Relaxed structures: P-62m SrAs(10-10) on I-42d CuInS2(101)

2 cells of SrAs(10-10) on 3 of CuInS2(101), with [1-21-3] along [1-3-1]; the film is strained by −0.2% and −0.8% in the plane and +0.4% along its normal. The learned potential PET-MAD placed the film on the substrate, for up to three pairs of terminations. DFT then relaxed up to 6 Å on each side of the interface, with the rest of the substrate held and the rest of the film rigid, and the same atoms of each slab alone.

The interface (48 As, 30 Cu, 30 In, 60 S and 48 Sr atoms), relaxed in r2SCAN+rVV10:
216
Lattice="8.2456 6.1944 0 -8.2456 6.1944 0 0 0 67.2" pbc="T T F"
S 1.465 2.058 7.66
S -1.284 8.253 7.66
S 4.213 8.253 7.66
Cu -0.006 0.662 8.297
Cu -2.754 6.857 8.297
Cu 2.743 6.857 8.297
Cu 0.31 3.42 8.948
Cu -2.439 9.614 8.948
Cu 3.059 9.614 8.948
S -4.255 5.568 9.127
S 1.242 5.568 9.127
S 6.739 5.568 9.127
In -5.601 7.635 9.708
In -0.104 7.635 9.708
In 5.393 7.635 9.708
S -1.273 3.237 10.492
S 4.224 3.237 10.492
S 1.476 9.432 10.492
In -2.747 5.154 11.076
In 2.75 5.154 11.076
In 0.001 11.348 11.076
S -6.851 7.053 11.815
S -1.354 7.053 11.815
S 4.143 7.053 11.815
Cu 0.013 2.629 12.298
Cu -2.736 8.823 12.298
Cu 2.762 8.823 12.298
S -4.282 4.486 12.91
S 1.215 4.486 12.91
S -1.534 10.68 12.91
Cu -5.497 6.339 13.526
Cu 0 6.339 13.526
Cu 5.497 6.339 13.526
S -1.374 1.927 13.998
S -4.123 8.122 13.998
S 1.374 8.122 13.998
In -2.748 3.852 14.757
In 2.748 3.852 14.757
In 0 10.046 14.757
S -6.712 5.705 15.373
S -1.215 5.705 15.373
S 4.282 5.705 15.373
In 0 1.364 15.989
In -2.748 7.559 15.989
In 2.748 7.559 15.989
S -4.123 3.289 16.748
S 1.374 3.289 16.748
S -1.374 9.483 16.748
Cu -5.497 5.071 17.22
Cu 0 5.071 17.22
Cu 5.497 5.071 17.22
S -4.282 6.925 17.836
S 1.215 6.925 17.836
S 6.712 6.925 17.836
Cu -2.748 2.584 18.452
Cu 2.748 2.584 18.452
Cu 0 8.778 18.452
S -1.374 4.367 18.925
S 4.123 4.367 18.925
S 1.374 10.561 18.925
In 0 0.097 19.683
In -2.748 6.291 19.683
In 2.749 6.291 19.683
S 1.534 1.95 20.299
S -1.215 8.144 20.299
S 4.282 8.144 20.299
In 0 3.803 20.915
In -2.748 9.998 20.915
In 2.748 9.998 20.915
S -4.123 5.728 21.674
S 1.374 5.728 21.674
S 6.871 5.728 21.674
Cu -5.497 7.51 22.147
Cu 0 7.51 22.147
Cu 5.497 7.51 22.147
S -1.534 3.17 22.762
S 3.963 3.17 22.762
S 1.215 9.364 22.762
Cu -2.748 5.023 23.378
Cu 2.748 5.023 23.378
Cu 0 11.217 23.378
S -6.871 6.806 23.851
S -1.374 6.806 23.851
S 4.123 6.806 23.851
In 0 2.536 24.61
In -2.748 8.73 24.61
In 2.748 8.73 24.61
S -3.963 4.389 25.226
S 1.534 4.389 25.226
S -1.215 10.584 25.226
In -5.497 6.243 25.841
In 0 6.243 25.841
In 5.497 6.243 25.841
S -1.372 1.981 26.602
S -4.093 8.132 26.637
S 1.325 8.192 26.563
Cu -2.549 3.897 26.98
Cu 2.676 3.632 27.114
Cu -0.144 9.902 27.214
S 3.986 5.474 27.619
S -7.199 5.68 27.593
S -1.45 5.717 27.745
Cu 2.843 7.388 28.1
S 4.008 9.341 28.317
Cu -0.129 1.294 28.46
Cu -2.753 7.528 28.491
S 1.274 3.09 28.864
S -1.226 9.146 29.077
In -5.858 4.771 29.473
In 5.516 4.824 29.475
In 0.239 5.27 29.591
S -4.297 6.689 30.068
S 2.078 6.772 30.13
In -2.781 2.766 30.184
S 6.804 6.876 30.298
In 2.407 2.264 30.941
S -1.601 4.762 31.131
In 1.591 9.011 31.338
S 4.286 3.91 31.483
S 4.106 9.055 32.288
Sr -4.049 5.802 32.956
Sr -1.572 9.412 32.994
Sr 3.795 6.293 33.054
As 1.417 1.248 33.243
Sr -1.254 2.963 33.296
As 1.156 11.194 33.321
As 1.078 5.101 33.491
As 0.819 7.515 33.505
As -3.003 8.083 35.542
Sr 2.43 3.162 35.593
As 5.295 4.392 35.573
Sr 2.43 9.291 35.58
As -2.96 4.296 35.664
Sr 7.841 6.185 35.675
As 5.313 7.994 35.679
Sr -0.568 6.221 35.804
Sr -4.228 6.198 37.853
Sr 4.018 6.198 37.853
As 1.194 1.285 38.015
As 1.159 4.921 38.014
As 1.194 7.48 38.015
As 1.159 11.115 38.014
Sr -1.486 3.102 38.163
Sr -1.486 9.297 38.163
Sr 2.638 3.103 40.258
Sr 2.638 9.297 40.258
As -2.963 4.92 40.407
As 5.282 4.92 40.407
As -2.928 7.479 40.403
As 5.318 7.479 40.403
Sr -0.105 6.197 40.565
Sr 8.14 6.197 40.565
As 1.172 1.855 42.8
Sr -1.744 3.107 42.802
As 1.191 4.346 42.8
Sr -4.495 6.204 42.801
Sr 3.75 6.204 42.801
As 1.172 8.049 42.8
Sr -1.744 9.301 42.802
As 1.191 10.541 42.8
Sr -0.105 6.198 45.035
Sr 8.14 6.198 45.035
As -2.964 4.921 45.196
As 5.282 4.921 45.196
As -2.929 7.48 45.197
As 5.316 7.48 45.197
Sr 2.637 3.102 45.345
Sr 2.637 9.297 45.345
Sr -1.485 3.103 47.44
Sr -1.485 9.297 47.44
As 1.195 1.284 47.585
As 1.16 4.92 47.589
As 1.195 7.479 47.585
As 1.16 11.115 47.589
Sr -4.228 6.197 47.747
Sr 4.018 6.197 47.747
Sr 2.379 3.107 49.984
As -2.932 4.346 49.982
As 5.314 4.346 49.982
Sr -0.373 6.204 49.983
Sr 7.873 6.204 49.983
As -2.951 8.049 49.983
As 5.295 8.049 49.983
Sr 2.379 9.301 49.984
Sr -4.228 6.198 52.218
Sr 4.018 6.198 52.218
As 1.194 1.285 52.379
As 1.159 4.921 52.378
As 1.194 7.48 52.379
As 1.159 11.115 52.378
Sr -1.486 3.102 52.528
Sr -1.486 9.297 52.528
Sr 2.638 3.103 54.622
Sr 2.638 9.297 54.622
As -2.963 4.92 54.771
As 5.282 4.92 54.771
As -2.928 7.479 54.767
As 5.318 7.479 54.767
Sr -0.105 6.197 54.929
Sr 8.14 6.197 54.929
Sr -4.521 6.206 57.093
Sr 3.725 6.206 57.093
As 1.162 1.851 57.25
Sr -1.775 3.106 57.16
As 1.163 4.358 57.247
As 1.162 8.045 57.25
Sr -1.775 9.301 57.16
As 1.163 10.553 57.247
Sr -0.298 6.201 59.316
Sr 7.948 6.201 59.316
As -2.982 4.959 59.463
As 5.264 4.959 59.463
As -2.981 7.455 59.457
As 5.265 7.455 59.457
Sr 2.951 3.108 59.551
Sr 2.951 9.302 59.551

The strained slab of P-62m SrAs(10-10) alone (48 As and 48 Sr atoms), relaxed in r2SCAN+rVV10:
96
Lattice="8.2456 6.1944 0 -8.2456 6.1944 0 0 0 40.32" pbc="T T F"
As 1.148 1.291 7.043
Sr -1.164 3.135 7.008
As 1.146 4.981 7.048
As 1.147 7.485 7.043
Sr -1.164 9.33 7.007
As 1.147 11.175 7.048
Sr -4.436 6.232 7.272
Sr 3.808 6.232 7.272
As -2.951 4.379 9.313
As 5.294 4.379 9.312
As -2.951 8.083 9.313
As 5.295 8.083 9.313
Sr 2.331 3.134 9.374
Sr -0.369 6.234 9.432
Sr 7.877 6.234 9.432
Sr 2.331 9.329 9.374
Sr -4.226 6.226 11.624
Sr 4.02 6.226 11.624
As 1.196 1.313 11.785
As 1.161 4.949 11.784
As 1.196 7.507 11.785
As 1.161 11.143 11.784
Sr -1.484 3.13 11.934
Sr -1.484 9.324 11.934
Sr 2.64 3.131 14.029
Sr 2.64 9.325 14.029
As -2.961 4.948 14.177
As 5.285 4.948 14.177
As -2.926 7.506 14.174
As 5.32 7.506 14.174
Sr -0.103 6.225 14.335
Sr 8.143 6.225 14.335
As 1.174 1.882 16.571
Sr -1.742 3.134 16.573
As 1.194 4.374 16.57
Sr -4.493 6.231 16.571
Sr 3.752 6.231 16.571
As 1.174 8.077 16.571
Sr -1.742 9.329 16.573
As 1.194 10.568 16.57
Sr -0.103 6.226 18.806
Sr 8.143 6.226 18.806
As -2.961 4.949 18.966
As 5.284 4.949 18.966
As -2.927 7.507 18.967
As 5.319 7.507 18.967
Sr 2.639 3.13 19.116
Sr 2.639 9.324 19.116
Sr -1.483 3.131 21.211
Sr -1.483 9.325 21.211
As 1.197 1.312 21.356
As 1.162 4.948 21.359
As 1.197 7.506 21.356
As 1.162 11.142 21.359
Sr -4.226 6.225 21.517
Sr 4.02 6.225 21.517
Sr 2.381 3.134 23.755
As -2.929 4.374 23.752
As 5.316 4.374 23.752
Sr -0.37 6.231 23.753
Sr 7.875 6.231 23.753
As -2.948 8.077 23.753
As 5.297 8.077 23.753
Sr 2.381 9.329 23.755
Sr -4.226 6.226 25.988
Sr 4.02 6.226 25.988
As 1.196 1.313 26.149
As 1.161 4.949 26.148
As 1.196 7.507 26.149
As 1.161 11.143 26.148
Sr -1.484 3.13 26.298
Sr -1.484 9.324 26.298
Sr 2.64 3.131 28.393
Sr 2.64 9.325 28.393
As -2.961 4.948 28.542
As 5.285 4.948 28.542
As -2.926 7.506 28.538
As 5.32 7.506 28.538
Sr -0.103 6.225 28.7
Sr 8.143 6.225 28.7
Sr -1.772 3.134 30.931
Sr -4.519 6.234 30.864
Sr 3.727 6.234 30.864
Sr -1.772 9.328 30.931
As 1.164 1.879 31.02
As 1.165 4.386 31.017
As 1.164 8.073 31.02
As 1.165 10.58 31.017
Sr -0.296 6.228 33.086
Sr 7.95 6.228 33.086
As -2.98 4.987 33.234
As 5.266 4.987 33.234
As -2.979 7.483 33.227
As 5.267 7.483 33.227
Sr 2.953 3.135 33.321
Sr 2.953 9.33 33.321

The interface (48 As, 30 Cu, 30 In, 60 S and 48 Sr atoms), relaxed in r2SCAN+rVV10:
216
Lattice="8.2456 6.1944 0 -8.2456 6.1944 0 0 0 64.8" pbc="T T F"
S -4.144 5.666 6.506
S 1.353 5.666 6.506
S 6.85 5.666 6.506
S -1.138 3.288 7.707
S 4.359 3.288 7.707
S 1.611 9.483 7.707
In -5.107 7.411 7.791
In 0.39 7.411 7.791
In 5.887 7.411 7.791
In -2.731 5.019 8.372
In 2.766 5.019 8.372
In 0.017 11.214 8.372
S -6.98 7.021 9.289
S -1.483 7.021 9.289
S 4.014 7.021 9.289
Cu -0.102 2.672 9.647
Cu -2.851 8.867 9.647
Cu 2.646 8.867 9.647
S -4.26 4.461 10.291
S 1.237 4.461 10.291
S -1.512 10.655 10.291
Cu -5.479 6.309 10.893
Cu 0.018 6.309 10.893
Cu 5.515 6.309 10.893
S -1.388 1.922 11.403
S -4.137 8.117 11.403
S 1.36 8.117 11.403
In -2.748 3.852 12.151
In 2.748 3.852 12.151
In 0 10.046 12.151
S -6.712 5.705 12.767
S -1.215 5.705 12.767
S 4.282 5.705 12.767
In 0 1.364 13.382
In -2.748 7.559 13.382
In 2.748 7.559 13.382
S -4.123 3.289 14.141
S 1.374 3.289 14.141
S -1.374 9.483 14.141
Cu -5.497 5.071 14.614
Cu 0 5.071 14.614
Cu 5.497 5.071 14.614
S -4.282 6.925 15.23
S 1.215 6.925 15.23
S 6.712 6.925 15.23
Cu -2.748 2.584 15.845
Cu 2.748 2.584 15.845
Cu 0 8.778 15.845
S -1.374 4.367 16.318
S 4.123 4.367 16.318
S 1.374 10.561 16.318
In 0 0.097 17.077
In -2.748 6.291 17.077
In 2.749 6.291 17.077
S 1.534 1.95 17.693
S -1.215 8.144 17.693
S 4.282 8.144 17.693
In 0 3.803 18.309
In -2.748 9.998 18.309
In 2.748 9.998 18.309
S -4.123 5.728 19.067
S 1.374 5.728 19.067
S 6.871 5.728 19.067
Cu -5.497 7.51 19.54
Cu 0 7.51 19.54
Cu 5.497 7.51 19.54
S -1.534 3.17 20.156
S 3.963 3.17 20.156
S 1.215 9.364 20.156
Cu -2.748 5.023 20.772
Cu 2.748 5.023 20.772
Cu 0 11.217 20.772
S -6.871 6.806 21.244
S -1.374 6.806 21.244
S 4.123 6.806 21.244
In 0 2.536 22.003
In -2.748 8.73 22.003
In 2.748 8.73 22.003
S -3.963 4.389 22.619
S 1.534 4.389 22.619
S -1.215 10.584 22.619
In -5.497 6.243 23.235
In 0 6.243 23.235
In 5.497 6.243 23.235
S -1.374 1.972 23.994
S -4.123 8.167 23.994
S 1.374 8.167 23.994
Cu -2.748 3.755 24.466
Cu 2.748 3.755 24.466
Cu 0 9.95 24.466
S -7.031 5.609 25.082
S -1.534 5.609 25.082
S 3.963 5.609 25.082
Cu 0.155 1.385 25.599
Cu 2.788 7.493 25.711
Cu -2.82 7.423 25.801
S -1.509 9.332 26.124
S 1.577 3.018 26.246
S 4.235 9.202 26.265
In 0.248 4.972 26.683
In -5.51 4.882 26.914
In 5.52 5.18 26.975
S -4.265 6.895 27.517
S 7.218 6.963 27.468
S 1.526 6.924 27.615
In -0.176 8.644 28.064
In -2.619 2.513 28.298
Cu -2.419 6.311 28.494
S -1.113 4.562 28.745
In 2.417 2.609 28.854
S 1.408 10.359 28.94
S 4.214 5.446 29.086
Cu -0.01 12.066 29.115
Cu -3.203 9.735 29.56
Cu 2.148 6.65 29.826
Cu 0.776 4.55 29.885
S -1.871 8.072 29.873
S -3.409 2.921 30.573
Cu 2.574 9.379 30.763
S 7.549 6.319 31.188
Sr -3.247 5.869 31.63
As -6.689 6.984 31.568
Sr -0.791 2.933 31.907
As 1.838 4.877 31.889
Sr 4.677 6.353 31.926
Sr -0.527 9.557 31.943
As 1.764 7.462 32.058
As -5.995 4.899 32.465
Sr 3.009 3.012 34.239
As -2.365 7.954 34.166
As -2.255 4.306 34.299
Sr 0.22 6.16 34.33
As -2.382 10.466 34.288
As -2.278 1.811 34.394
Sr -8.051 6.128 34.365
Sr 3.133 9.175 34.447
Sr -3.599 6.118 36.532
Sr 4.646 6.118 36.532
As 1.788 4.841 36.692
As -6.423 7.4 36.693
As 1.822 7.4 36.693
As 1.788 11.035 36.692
Sr -0.857 3.022 36.842
Sr -0.857 9.217 36.842
Sr 3.266 3.023 38.937
Sr 3.266 9.218 38.937
As -2.335 4.84 39.086
As 5.911 4.84 39.086
As -2.299 7.399 39.082
As 5.946 7.399 39.082
Sr -7.722 6.117 39.244
Sr 0.523 6.117 39.244
As 1.801 1.775 41.479
Sr -1.115 3.027 41.481
As 1.82 4.267 41.478
Sr -3.867 6.124 41.48
Sr 4.379 6.124 41.48
As 1.801 7.969 41.479
Sr -1.115 9.221 41.481
As 1.82 10.461 41.478
Sr -7.722 6.118 43.714
Sr 0.523 6.118 43.714
As -2.335 4.841 43.874
As 5.91 4.841 43.874
As -2.301 7.4 43.875
As 5.945 7.4 43.875
Sr 3.265 3.022 44.024
Sr 3.265 9.217 44.024
Sr -0.856 3.023 46.119
Sr -0.856 9.218 46.119
As 1.788 4.84 46.268
As -6.422 7.399 46.264
As 1.823 7.399 46.264
As 1.788 11.035 46.268
Sr -3.599 6.117 46.426
Sr 4.646 6.117 46.426
As -2.322 1.775 48.661
Sr 3.008 3.027 48.663
As -2.303 4.267 48.66
Sr -7.99 6.124 48.662
Sr 0.256 6.124 48.662
As -2.322 7.969 48.661
Sr 3.008 9.221 48.663
As -2.303 10.461 48.66
Sr -3.599 6.118 50.896
Sr 4.646 6.118 50.896
As 1.788 4.841 51.056
As -6.423 7.4 51.057
As 1.822 7.4 51.057
As 1.788 11.035 51.056
Sr -0.857 3.022 51.206
Sr -0.857 9.217 51.206
Sr 3.266 3.023 53.301
Sr 3.266 9.218 53.301
As -2.335 4.84 53.45
As 5.911 4.84 53.45
As -2.299 7.399 53.446
As 5.946 7.399 53.446
Sr -7.722 6.117 53.608
Sr 0.523 6.117 53.608
Sr -1.146 3.026 55.839
Sr -3.892 6.126 55.772
Sr 4.353 6.126 55.772
Sr -1.146 9.221 55.839
As 1.79 1.771 55.928
As 1.792 4.278 55.926
As 1.79 7.966 55.928
As 1.792 10.473 55.926
Sr -7.915 6.121 57.994
Sr 0.331 6.121 57.994
As -2.353 4.88 58.142
As 5.892 4.88 58.142
As -2.352 7.375 58.136
As 5.893 7.375 58.136
Sr 3.579 3.028 58.23
Sr 3.579 9.222 58.23
